Relaxed surfaces of K2Te21Nd18 (C2/m)

Miller indices refer to the conventional cell with roughly a = 7.8 Å, b = 13.5 Å, c = 26.6 Å, beta = 95.6°. A slab's termination, or an adsorbate's site, needn't be the most stable one. Unless it was free, the lattice is the bulk crystal's, which may come from another functional.

A (13-5) slab (8 K, 72 Nd and 84 Te atoms), relaxed in r2SCAN+rVV10 with the first 82 atoms held:
164
Lattice="13.4812 0 0 -4.4969 32.0582 0 0 0 25.6709" pbc="T T F"
Te -0.008 4.849 11.013
Te 4.503 4.832 10.987
Te 8.962 4.831 10.987
Nd 2.246 7.004 11.074
Nd 6.736 7.008 11.081
Nd 11.225 7.003 11.075
Te -0.008 9.294 11.079
Te 4.486 9.3 11.076
Te 8.979 9.299 11.075
Nd 2.232 11.553 11.101
Nd 6.729 11.556 11.105
Nd 11.227 11.553 11.1
Te -0.008 13.778 11.148
Te 4.484 13.776 11.145
Te 8.98 13.776 11.145
K 2.241 2.2 11.232
K 11.229 2.2 11.232
Nd 2.24 16.002 11.187
Nd 6.734 16.002 11.189
Nd 11.229 16.003 11.189
Te -0.006 18.229 11.233
Te 4.487 18.229 11.232
Te 8.98 18.228 11.231
Nd -2.255 20.455 11.276
Nd 2.24 20.456 11.275
Nd 6.733 20.455 11.277
Te -0.007 22.681 11.319
Te 4.49 22.681 11.319
Te 8.982 22.68 11.317
Nd -2.253 24.904 11.364
Nd 2.245 24.901 11.359
Nd 6.742 24.904 11.363
Te -0.006 27.158 11.389
Te 4.488 27.158 11.389
Te 8.982 27.163 11.385
Nd 2.238 29.45 11.383
Nd -2.251 29.454 11.389
Nd 6.728 29.453 11.39
Te 0.012 31.627 11.478
Te 4.471 31.626 11.477
Te 8.981 31.609 11.452
Te 2.216 7.03 14.193
Te 6.728 7.048 14.219
Te 11.238 7.031 14.194
Nd -0.01 9.207 14.288
Nd 4.479 9.203 14.281
Nd 8.981 9.204 14.281
Te 2.233 11.499 14.282
Te 6.727 11.494 14.286
Te 11.221 11.499 14.282
Nd -0.017 13.756 14.312
Nd 4.481 13.753 14.307
Nd 8.967 13.753 14.307
K 4.483 4.399 14.439
K 8.977 4.399 14.439
Te 2.234 15.976 14.352
Te 6.727 15.977 14.354
Te 11.219 15.976 14.352
Nd -0.012 18.201 14.396
Nd 4.483 18.203 14.395
Nd 8.976 18.202 14.394
Te -2.259 20.428 14.439
Te 2.234 20.428 14.438
Te 6.729 20.429 14.44
Nd -0.013 22.655 14.483
Nd 4.48 22.654 14.482
Nd 8.975 22.656 14.482
Te -2.256 24.881 14.526
Te 2.236 24.88 14.523
Te 6.729 24.881 14.526
Nd -0.004 27.104 14.57
Nd 4.482 27.104 14.571
Nd 8.98 27.101 14.565
Te -2.258 29.358 14.595
Te 2.236 29.363 14.592
Te 6.729 29.358 14.595
Nd 8.973 31.649 14.59
Nd -0.018 31.653 14.597
Nd 4.484 31.654 14.596
Te 2.221 1.767 14.684
Te 6.732 1.75 14.658
Te 11.244 1.768 14.684
Te 6.733 2.802 7.348
Te 2.245 2.794 7.603
Te 11.22 2.795 7.602
Te 2.244 7.175 7.727
Te 6.733 7.191 7.737
Te 11.222 7.176 7.728
Te 2.236 11.631 7.736
Te 6.733 11.632 7.74
Te 11.23 11.631 7.736
Te 2.24 16.037 7.825
Te 6.733 16.036 7.826
Te 11.228 16.038 7.825
K 4.427 0.074 7.946
K 9.046 0.074 7.944
Te -2.253 20.448 7.911
Te 2.241 20.446 7.911
Te 6.734 20.448 7.911
Nd -0.008 4.781 7.977
Nd 4.501 4.785 7.955
Nd 8.964 4.786 7.954
Te -2.257 24.868 8.018
Te 2.241 24.864 8.008
Te 6.739 24.868 8.018
Nd -0.007 9.437 8.096
Nd 4.484 9.449 8.093
Nd 8.982 9.449 8.093
Nd -0.008 13.819 8.176
Nd 4.486 13.817 8.175
Nd 8.981 13.818 8.175
Nd -0.006 18.244 8.25
Nd 4.488 18.242 8.249
Nd 8.98 18.24 8.249
Te -2.242 29.259 8.197
Te 2.24 29.289 8.166
Te 6.723 29.259 8.197
Nd -0.004 22.629 8.336
Nd 4.486 22.629 8.336
Nd 8.982 22.625 8.335
Nd -0.007 27.107 8.403
Nd 4.489 27.108 8.403
Nd 8.982 27.138 8.395
Nd 2.235 11.55 17.268
Nd 6.727 11.519 17.276
Nd 11.22 11.549 17.268
Nd 2.232 16.029 17.335
Nd 6.727 16.032 17.336
Nd 11.223 16.029 17.335
Nd -2.261 20.415 17.422
Nd 2.234 20.413 17.421
Nd 6.728 20.417 17.422
Te -0.013 9.368 17.505
Te 4.47 9.398 17.474
Te 8.985 9.398 17.474
Nd -2.258 24.84 17.496
Nd 2.236 24.838 17.495
Nd 6.728 24.839 17.496
Nd -2.256 29.209 17.578
Nd 2.235 29.22 17.575
Nd 6.727 29.208 17.578
Nd 2.224 1.814 17.716
Nd 6.732 1.817 17.694
Nd 11.241 1.813 17.716
K 2.297 6.525 17.725
K 11.16 6.525 17.727
Te -0.014 13.794 17.663
Te 4.484 13.79 17.653
Te 8.97 13.789 17.653
Te -0.014 18.211 17.76
Te 4.481 18.21 17.76
Te 8.975 18.209 17.76
Te -0.012 22.62 17.846
Te 4.48 22.619 17.846
Te 8.976 22.621 17.845
Te -0.008 27.026 17.935
Te 4.479 27.027 17.935
Te 8.975 27.025 17.931
Te -0.017 31.482 17.944
Te 4.487 31.481 17.943
Te 8.976 31.466 17.934
Te 4.479 3.805 18.068
Te 8.985 3.804 18.069
Te -0.009 3.797 18.323

A (001) slab (2 K, 18 Nd and 21 Te atoms), relaxed in r2SCAN+rVV10:
41
Lattice="7.7865 0 0 3.8932 6.7326 0 0 0 41.9964" pbc="T T F"
K 3.892 2.244 8.049
Te 6.524 2.245 10.077
Te 10.36 4.521 10.077
Te 6.467 6.699 10.078
Nd 5.182 0.008 11.821
Nd 1.303 2.244 11.821
Nd 5.182 4.48 11.822
Te 7.781 0 13.71
Te 3.887 2.244 13.722
Te 7.781 4.489 13.71
Nd 6.487 2.245 15.567
Nd 10.372 4.493 15.567
Nd 6.478 6.727 15.567
Te 5.18 0.002 17.373
Te 9.078 2.244 17.374
Te 5.181 4.486 17.374
Nd 7.776 0 19.184
Nd 3.883 2.245 19.188
Nd 7.775 4.488 19.183
Te 2.583 0 20.998
Te 6.478 2.243 20.998
Te 10.368 4.489 20.998
Nd 5.176 0 22.813
Nd 9.07 2.244 22.813
Nd 5.176 4.488 22.809
Te 3.878 2.247 24.623
Te 7.767 4.488 24.623
Te 11.665 6.73 24.623
Nd 2.581 0.005 26.43
Nd 6.473 2.239 26.43
Nd 10.358 4.488 26.43
Te 5.172 0 28.286
Te 9.064 2.244 28.286
Te 5.172 4.489 28.275
Nd 3.877 2.253 30.175
Nd 7.756 4.488 30.175
Nd 11.663 6.724 30.175
Te 2.592 0.033 31.919
Te 6.485 2.211 31.92
Te 10.322 4.488 31.919
K 5.167 4.489 33.947

A (102) slab (8 K, 72 Nd and 84 Te atoms), relaxed in r2SCAN+rVV10 with the first 82 atoms held:
164
Lattice="13.4651 0 0 0 32.0919 0 0 0 25.6789" pbc="T T F"
Te 2.226 15.874 10.987
Te 6.733 15.892 11.011
Te 11.239 15.874 10.987
Nd 0 18.057 11.085
Nd 4.484 18.052 11.079
Nd 8.981 18.052 11.079
Te 2.244 20.348 11.076
Te 6.733 20.342 11.08
Te 11.221 20.348 11.076
Nd 0 22.604 11.102
Nd 4.492 22.6 11.096
Nd 8.973 22.6 11.096
Te 2.246 24.829 11.146
Te 6.733 24.831 11.148
Te 11.219 24.829 11.146
K 4.488 13.243 11.236
K 8.977 13.243 11.236
Nd 0 27.059 11.193
Nd 4.488 27.061 11.192
Nd 8.977 27.061 11.192
Te 2.243 29.289 11.236
Te 6.733 29.289 11.236
Te 11.222 29.289 11.236
Te 2.246 1.657 11.326
Te 6.733 1.655 11.324
Te 11.219 1.657 11.326
Nd 0 31.519 11.279
Nd 4.488 31.517 11.279
Nd 8.977 31.517 11.279
Nd 0 3.881 11.37
Nd 4.492 3.886 11.376
Nd 8.973 3.886 11.376
Te 2.244 6.138 11.396
Te 6.733 6.144 11.392
Te 11.221 6.138 11.396
Nd 0 8.429 11.387
Nd 4.484 8.434 11.392
Nd 8.981 8.434 11.392
Te 2.226 10.612 11.485
Te 6.733 10.594 11.46
Te 11.239 10.612 11.485
Te 0 18.099 14.219
Te 4.506 18.081 14.194
Te 8.959 18.081 14.194
Nd 2.249 20.259 14.287
Nd 6.733 20.264 14.292
Nd 11.216 20.259 14.287
Te 0 22.549 14.287
Te 4.488 22.555 14.283
Te 8.977 22.555 14.283
Nd 2.241 24.807 14.303
Nd 6.733 24.812 14.309
Nd 11.224 24.807 14.303
K 2.244 15.45 14.443
K 11.221 15.45 14.443
Te 0 27.038 14.355
Te 4.487 27.036 14.353
Te 8.978 27.036 14.353
Nd 2.245 29.268 14.4
Nd 6.733 29.266 14.4
Nd 11.22 29.268 14.4
Te 0 31.496 14.443
Te 4.49 31.496 14.443
Te 8.975 31.496 14.443
Nd 2.245 1.632 14.486
Nd 6.733 1.634 14.486
Nd 11.22 1.632 14.486
Te 0 3.862 14.531
Te 4.487 3.864 14.533
Te 8.978 3.864 14.533
Nd 2.241 6.093 14.583
Nd 6.733 6.089 14.577
Nd 11.224 6.093 14.583
Te 4.488 8.345 14.603
Te 8.977 8.345 14.603
Te 0 8.351 14.599
Nd 2.249 10.641 14.599
Nd 6.733 10.636 14.594
Nd 11.216 10.641 14.599
Te 0 12.801 14.667
Te 4.506 12.819 14.692
Te 8.959 12.819 14.692
Te 0 13.853 7.339
Te 4.482 13.844 7.603
Te 8.983 13.844 7.603
Te 0 18.244 7.741
Te 4.483 18.228 7.732
Te 8.982 18.228 7.732
Te 0 22.69 7.74
Te 4.493 22.689 7.735
Te 8.972 22.689 7.735
Te 0 27.097 7.83
Te 4.488 27.1 7.829
Te 8.977 27.1 7.829
Te 0 31.511 7.916
Te 4.488 31.511 7.916
Te 8.977 31.511 7.916
Te 0 3.84 8.022
Te 4.493 3.844 8.031
Te 8.972 3.844 8.031
K 2.307 11.117 7.953
K 11.158 11.117 7.953
Nd 2.229 15.838 7.957
Nd 6.733 15.835 7.976
Nd 11.236 15.838 7.957
Nd 2.246 20.507 8.094
Nd 6.733 20.495 8.096
Nd 11.219 20.507 8.094
Te 4.476 8.242 8.206
Te 8.989 8.242 8.206
Te 0 8.27 8.175
Nd 2.246 24.878 8.178
Nd 6.733 24.882 8.179
Nd 11.219 24.878 8.178
Nd 2.243 1.599 8.344
Nd 6.733 1.596 8.342
Nd 11.222 1.599 8.344
Nd 2.243 29.307 8.254
Nd 6.733 29.306 8.255
Nd 11.222 29.307 8.254
Nd 2.246 6.087 8.41
Nd 6.733 6.118 8.402
Nd 11.219 6.087 8.41
Nd 0 22.575 17.276
Nd 4.486 22.606 17.269
Nd 8.979 22.606 17.269
Nd 0 27.097 17.337
Nd 4.49 27.094 17.335
Nd 8.975 27.094 17.335
Nd 0 31.479 17.424
Nd 4.489 31.478 17.424
Nd 8.976 31.478 17.424
Nd 0 3.811 17.5
Nd 4.487 3.815 17.501
Nd 8.978 3.815 17.501
Te 6.733 20.423 17.504
Te 2.256 20.451 17.473
Te 11.209 20.451 17.473
Nd 0 8.198 17.583
Nd 4.486 8.186 17.585
Nd 8.979 8.186 17.585
Te 2.24 24.849 17.648
Te 11.225 24.849 17.648
Nd 0 12.858 17.703
Nd 4.504 12.855 17.722
Nd 8.961 12.855 17.722
K 4.425 17.576 17.726
K 9.04 17.576 17.726
Te 6.733 24.853 17.657
Te 2.245 1.593 17.85
Te 6.733 1.595 17.849
Te 11.22 1.593 17.85
Te 2.245 29.274 17.763
Te 6.733 29.274 17.763
Te 11.22 29.274 17.763
Te 2.24 6.004 17.943
Te 6.733 6.003 17.939
Te 11.225 6.004 17.943
Te 6.733 10.449 17.938
Te 2.249 10.465 17.947
Te 11.216 10.465 17.947
Te 2.251 14.849 18.076
Te 11.214 14.849 18.076
Te 6.733 14.84 18.34

A (101) slab (6 K, 54 Nd and 63 Te atoms), relaxed in r2SCAN+rVV10 with the first 59 atoms held:
123
Lattice="13.4651 0 0 0 28.4111 0 0 0 29.347" pbc="T T F"
Te 0 24.233 12.143
Te 4.487 24.234 12.145
Te 8.978 24.234 12.145
Te 2.244 12.662 12.499
Te 6.733 12.656 12.502
Te 11.221 12.662 12.499
Nd 2.241 26.394 12.697
Nd 6.733 26.391 12.691
Nd 11.224 26.394 12.697
Nd 0 14.855 13.034
Nd 4.492 14.852 13.027
Nd 8.973 14.852 13.027
Te 0 0.179 13.223
Te 4.488 0.173 13.225
Te 8.977 0.173 13.225
Te 2.246 17.012 13.579
Te 6.733 17.013 13.581
Te 11.219 17.012 13.579
Nd 2.249 2.41 13.74
Nd 6.733 2.407 13.734
Nd 11.216 2.41 13.74
Nd 0 19.174 14.128
Nd 4.488 19.175 14.128
Nd 8.977 19.175 14.128
Te 0 4.499 14.294
Te 4.506 4.511 14.322
Te 8.959 4.511 14.322
K 2.244 7.131 14.674
K 11.221 7.131 14.674
Te 2.243 21.336 14.674
Te 6.733 21.336 14.674
Te 11.222 21.336 14.674
Te 4.506 9.75 15.025
Te 8.959 9.75 15.025
Te 0 9.762 15.053
Nd 0 23.499 15.219
Nd 4.488 23.497 15.219
Nd 8.977 23.497 15.219
Nd 2.249 11.851 15.607
Nd 6.733 11.854 15.613
Nd 11.216 11.851 15.607
Te 2.246 25.66 15.768
Te 6.733 25.659 15.766
Te 11.219 25.66 15.768
Te 0 14.082 16.124
Te 4.488 14.088 16.122
Te 8.977 14.088 16.122
Nd 0 27.818 16.313
Nd 4.492 27.821 16.32
Nd 8.973 27.821 16.32
Nd 2.241 16.278 16.65
Nd 11.224 16.278 16.65
Nd 6.733 16.281 16.656
Te 2.244 1.599 16.848
Te 6.733 1.605 16.846
Te 11.221 1.599 16.848
Te 0 18.439 17.204
Te 4.487 18.438 17.202
Te 8.978 18.438 17.202
Te 0 7.447 7.279
Te 4.493 7.211 7.659
Te 8.972 7.211 7.659
Nd 2.225 9.052 8.42
Nd 11.241 9.052 8.42
Nd 6.733 9.029 8.502
Te 0 11.487 8.789
Te 4.489 11.457 8.755
Te 8.976 11.457 8.755
Nd 2.253 13.567 9.658
Nd 6.733 13.555 9.654
Nd 11.212 13.567 9.658
Te 0 15.769 9.773
Te 4.494 15.774 9.763
Te 8.971 15.774 9.763
Nd 2.246 17.786 10.714
Nd 6.733 17.788 10.716
Nd 11.219 17.786 10.714
Te 0 20.022 10.815
Te 4.489 20.025 10.814
Te 8.976 20.025 10.814
K 4.389 5.921 10.855
K 9.076 5.921 10.855
Te 2.198 8.409 11.428
Te 11.267 8.409 11.428
Te 6.733 8.377 11.511
Nd 2.244 22.029 11.819
Nd 6.733 22.032 11.819
Nd 11.221 22.029 11.819
Nd 4.481 10.537 11.936
Nd 8.984 10.537 11.936
Nd 0 10.55 11.951
Nd 0 3.711 17.396
Nd 4.481 3.724 17.411
Nd 8.984 3.724 17.411
Nd 2.244 20.644 17.528
Nd 6.733 20.641 17.528
Nd 11.221 20.644 17.528
Te 6.733 5.885 17.836
Te 2.198 5.852 17.919
Te 11.267 5.852 17.919
K 4.389 8.34 18.492
K 9.076 8.34 18.492
Te 4.489 22.647 18.533
Te 8.976 22.647 18.533
Te 0 22.651 18.532
Nd 2.246 24.886 18.633
Nd 6.733 24.885 18.631
Nd 11.219 24.886 18.633
Te 0 26.903 19.574
Te 4.494 26.898 19.584
Te 8.971 26.898 19.584
Nd 2.253 0.694 19.689
Nd 6.733 0.706 19.693
Nd 11.212 0.694 19.689
Te 0 2.774 20.558
Te 4.489 2.804 20.592
Te 8.976 2.804 20.592
Nd 6.733 5.233 20.845
Nd 2.225 5.209 20.927
Nd 11.241 5.209 20.927
Te 4.493 7.05 21.688
Te 8.972 7.05 21.688
Te 0 6.814 22.068

A (101) slab (6 K, 54 Nd and 63 Te atoms), relaxed in r2SCAN+rVV10 with the first 59 atoms held:
123
Lattice="13.4651 0 0 0 28.4111 0 0 0 29.347" pbc="T T F"
Te 0 24.233 12.143
Te 4.487 24.234 12.145
Te 8.978 24.234 12.145
Te 2.244 12.662 12.499
Te 6.733 12.656 12.502
Te 11.221 12.662 12.499
Nd 2.241 26.394 12.697
Nd 6.733 26.391 12.691
Nd 11.224 26.394 12.697
Nd 0 14.855 13.034
Nd 4.492 14.852 13.027
Nd 8.973 14.852 13.027
Te 0 0.179 13.223
Te 4.488 0.173 13.225
Te 8.977 0.173 13.225
Te 2.246 17.012 13.579
Te 6.733 17.013 13.581
Te 11.219 17.012 13.579
Nd 2.249 2.41 13.74
Nd 6.733 2.407 13.734
Nd 11.216 2.41 13.74
Nd 0 19.174 14.128
Nd 4.488 19.175 14.128
Nd 8.977 19.175 14.128
Te 0 4.499 14.294
Te 4.506 4.511 14.322
Te 8.959 4.511 14.322
K 2.244 7.131 14.674
K 11.221 7.131 14.674
Te 2.243 21.336 14.674
Te 6.733 21.336 14.674
Te 11.222 21.336 14.674
Te 4.506 9.75 15.025
Te 8.959 9.75 15.025
Te 0 9.762 15.053
Nd 0 23.499 15.219
Nd 4.488 23.497 15.219
Nd 8.977 23.497 15.219
Nd 2.249 11.851 15.607
Nd 6.733 11.854 15.613
Nd 11.216 11.851 15.607
Te 2.246 25.66 15.768
Te 6.733 25.659 15.766
Te 11.219 25.66 15.768
Te 0 14.082 16.124
Te 4.488 14.088 16.122
Te 8.977 14.088 16.122
Nd 0 27.818 16.313
Nd 4.492 27.821 16.32
Nd 8.973 27.821 16.32
Nd 2.241 16.278 16.65
Nd 11.224 16.278 16.65
Nd 6.733 16.281 16.656
Te 2.244 1.599 16.848
Te 6.733 1.605 16.846
Te 11.221 1.599 16.848
Te 0 18.439 17.204
Te 4.487 18.438 17.202
Te 8.978 18.438 17.202
Te 4.374 7.396 7.45
Te 9.091 7.396 7.45
Nd 6.733 9.071 8.405
Nd 2.461 9.372 8.591
Nd 11.005 9.372 8.591
Te 0 11.39 8.65
Te 4.574 11.53 8.79
Te 8.892 11.53 8.79
Nd 2.193 13.515 9.626
Nd 11.272 13.515 9.626
Nd 6.733 13.653 9.663
Te 0 15.77 9.753
Te 4.452 15.772 9.762
Te 9.013 15.772 9.762
K 4.613 5.644 10.682
K 8.852 5.644 10.682
Nd 2.232 17.779 10.708
Nd 6.733 17.779 10.716
Nd 11.233 17.779 10.708
Te 6.733 2.941 10.82
Te 0 20.03 10.818
Te 4.482 20.013 10.824
Te 8.984 20.013 10.824
Te 2.224 8.334 11.397
Te 11.241 8.334 11.397
Te 6.733 8.393 11.385
Nd 2.249 22.034 11.817
Nd 6.733 22.019 11.813
Nd 11.217 22.034 11.817
Nd 0 10.546 11.893
Nd 4.478 10.496 11.985
Nd 8.987 10.496 11.985
Nd 4.478 3.765 17.362
Nd 8.987 3.765 17.362
Nd 0 3.715 17.454
Nd 2.249 20.638 17.53
Nd 11.217 20.638 17.53
Nd 6.733 20.653 17.534
Te 2.224 5.927 17.95
Te 6.733 5.869 17.962
Te 11.241 5.927 17.95
Te 6.733 11.32 18.527
Te 0 22.642 18.529
Te 4.482 22.66 18.524
Te 8.984 22.66 18.524
Nd 2.232 24.893 18.639
Nd 6.733 24.893 18.631
Nd 11.233 24.893 18.639
K 4.613 8.617 18.665
K 8.852 8.617 18.665
Te 0 26.902 19.594
Te 4.452 26.9 19.585
Te 9.013 26.9 19.585
Nd 6.733 0.608 19.684
Nd 2.193 0.746 19.721
Nd 11.272 0.746 19.721
Te 4.574 2.731 20.558
Te 8.892 2.731 20.558
Te 0 2.871 20.697
Nd 2.461 4.889 20.756
Nd 11.005 4.889 20.756
Nd 6.733 5.19 20.942
Te 4.374 6.865 21.897
Te 9.091 6.865 21.897

A (13-1) slab (6 K, 54 Nd and 63 Te atoms), relaxed in r2SCAN+rVV10 with the first 41 atoms held:
123
Lattice="13.4812 0 0 -4.4754 26.562 0 0 0 26.6408" pbc="T T F"
K 2.231 1.133 11.651
K 11.218 1.133 11.651
Te -0.006 14.414 11.652
Te 4.487 14.414 11.651
Te 8.98 14.414 11.65
Nd -0.017 9.01 12.189
Nd 4.481 9.01 12.182
Nd 8.967 9.009 12.183
Te -2.247 21.78 12.23
Te 2.247 21.786 12.229
Te 6.74 21.78 12.23
Te -0.018 3.559 12.738
Te 4.492 3.556 12.708
Te 8.951 3.556 12.707
Nd -2.255 16.342 12.764
Nd 2.24 16.344 12.764
Nd 6.733 16.342 12.766
Te 2.234 10.935 13.295
Te 6.727 10.935 13.298
Te 11.219 10.935 13.295
Nd -0.008 23.789 13.34
Nd 4.495 23.79 13.34
Nd 8.984 23.79 13.332
Nd 2.235 5.417 13.833
Nd 6.725 5.416 13.841
Nd 11.214 5.415 13.833
Te -0.007 18.271 13.877
Te 4.49 18.271 13.878
Te 8.982 18.271 13.875
Nd -0.012 12.862 14.409
Nd 4.483 12.864 14.409
Nd 8.976 12.864 14.407
Te 2.246 25.647 14.435
Te -2.265 25.649 14.465
Te 6.758 25.65 14.466
Te -0.019 7.419 14.943
Te 4.475 7.426 14.943
Te 8.969 7.426 14.943
Nd -2.253 20.196 14.991
Nd 2.245 20.196 14.984
Nd 6.742 20.196 14.99
Te -2.254 14.084 7.81
Te 2.244 14.082 7.81
Te 6.737 14.086 7.808
Te 2.297 5.148 7.901
Te 11.149 5.143 7.903
Te 6.723 4.837 7.985
K 4.33 2.064 8.134
K 9.076 2.037 8.195
Te 0.015 21.462 8.406
Te 4.476 21.463 8.406
Te 8.986 21.468 8.398
Nd 2.234 8.315 8.643
Nd 6.73 8.262 8.638
Nd 11.224 8.312 8.642
Nd -0.004 15.83 8.997
Nd 4.489 15.833 8.997
Nd 8.983 15.836 8.998
Te -0.011 10.449 9.207
Te 4.502 10.424 9.202
Te 8.96 10.423 9.202
Nd -2.235 23.255 9.574
Nd 2.245 23.284 9.588
Nd 6.728 23.254 9.574
Te -2.247 17.924 9.881
Te 2.243 17.92 9.879
Te 6.735 17.924 9.883
Nd -0.017 5.311 10.041
Nd 4.495 5.405 10.15
Nd 8.953 5.407 10.148
Te -0.005 25.412 10.315
Te 4.497 25.41 10.321
Nd 2.246 12.345 10.438
Nd 11.217 12.346 10.438
Nd 6.732 12.36 10.438
Te 8.987 25.32 10.443
Nd 0.005 19.829 11.065
Nd 4.485 19.829 11.066
Nd 8.986 19.826 11.061
Te 2.202 7.091 11.341
Te 11.246 7.091 11.341
Te 6.724 7.11 11.364
Te -2.259 14.841 15.433
Te 2.237 14.839 15.43
Te 6.73 14.844 15.436
K 4.423 1.575 15.585
K 9.021 1.574 15.585
Te -0.011 22.132 15.809
Te 4.5 22.133 15.809
Te 8.985 22.133 15.816
Nd 2.227 9.425 16.121
Nd 6.723 9.425 16.131
Nd 11.219 9.425 16.121
Nd -0.005 16.772 16.569
Nd 4.479 16.777 16.57
Nd 8.979 16.782 16.568
Te 2.222 3.994 16.68
Te 6.723 3.956 16.715
Te 11.224 3.994 16.68
Nd 2.243 23.825 17.148
Nd -2.258 23.841 17.166
Nd 6.747 23.841 17.167
Te -0.017 11.342 17.286
Te 4.475 11.342 17.287
Te 8.971 11.343 17.287
Nd -0.017 5.98 17.631
Nd 4.457 5.996 17.634
Nd 8.989 5.996 17.633
Nd 2.23 13.325 17.981
Nd 6.722 13.322 17.981
Nd 11.219 13.324 17.981
Te -2.248 18.554 17.96
Te 2.238 18.559 17.96
Te 6.727 18.554 17.961
Nd -0.005 20.712 18.416
Nd 4.484 20.712 18.417
Nd 8.98 20.691 18.417
Te 2.224 7.821 18.789
Te 6.723 7.809 18.782
Te 11.223 7.821 18.789
Te -0.002 23.694 19.342
Te 4.49 23.694 19.342
Te 8.985 23.647 19.368

A (110) slab (4 K, 36 Nd and 42 Te atoms), relaxed in r2SCAN+rVV10:
82
Lattice="7.7772 0 0 1.3119 26.5336 0 0 0 28.5963" pbc="T T F"
Te 6.835 2.156 7.423
Te 4.107 5.473 7.941
Nd 1.562 3.615 8.184
Te 1.416 9.031 8.274
Nd 6.658 7.197 8.59
Te 6.484 12.653 8.577
Nd 3.949 10.798 8.928
Te 3.779 16.271 8.943
Nd 1.249 14.404 9.256
Te 1.088 19.848 9.261
Te 6.139 23.274 9.395
K 8.858 25.816 9.373
Nd 6.301 18.038 9.6
Te 2.787 1.484 9.897
Nd 5.416 3.239 9.918
Nd 3.652 21.604 9.872
Te 7.949 5.132 10.415
Nd 2.753 7.005 10.383
Te 5.281 8.795 10.731
Nd 7.807 10.623 10.673
Nd 5.153 14.257 11.008
Te 2.592 12.416 11.074
Te 7.682 16.049 11.386
Nd 2.435 17.882 11.378
Nd 7.542 21.632 11.625
Te 5.004 19.707 11.789
Te 2.341 23.408 11.913
K 5.201 25.51 11.958
Te 6.614 1.268 12.103
Nd 1.432 2.988 12.364
Te 4.016 4.879 12.469
Nd 6.559 6.755 12.664
Te 1.348 8.585 12.826
Nd 3.923 10.384 12.99
Te 6.474 12.22 13.17
Nd 1.245 14.057 13.323
Te 3.819 15.859 13.492
Nd 6.389 17.684 13.668
Te 1.159 19.562 13.821
Nd 3.713 21.472 14.069
Te 6.358 23.143 14.137
Te 2.694 1.085 14.459
Nd 5.339 2.756 14.528
Te 7.893 4.666 14.775
Nd 2.663 6.544 14.928
Te 5.233 8.369 15.104
Nd 7.807 10.171 15.273
Te 2.578 12.008 15.426
Nd 5.129 13.844 15.607
Te 7.704 15.643 15.77
Nd 2.493 17.473 15.932
Te 5.036 19.35 16.127
Nd 7.62 21.24 16.232
Te 2.438 22.961 16.493
K 5.163 25.252 16.638
Te 6.71 0.821 16.683
Te 4.048 4.521 16.807
Nd 1.51 2.596 16.971
Nd 6.617 6.346 17.218
Te 1.37 8.179 17.21
Te 6.46 11.812 17.522
Nd 3.899 9.972 17.589
Nd 1.245 13.605 17.923
Te 3.771 15.434 17.865
Nd 6.299 17.223 18.214
Te 1.103 19.097 18.181
Nd 5.4 2.625 18.724
Nd 3.636 20.989 18.679
Te 6.265 22.744 18.699
Nd 2.751 6.19 18.996
Te 2.913 0.954 19.201
K 1.506 24.946 19.223
Te 7.964 4.38 19.336
Nd 7.803 9.825 19.34
Te 5.273 7.957 19.653
Nd 5.103 13.43 19.668
Te 2.568 11.575 20.019
Nd 2.394 17.031 20.006
Te 7.636 15.198 20.322
Nd 7.49 20.614 20.412
Te 4.945 18.755 20.655
Te 2.217 22.073 21.173
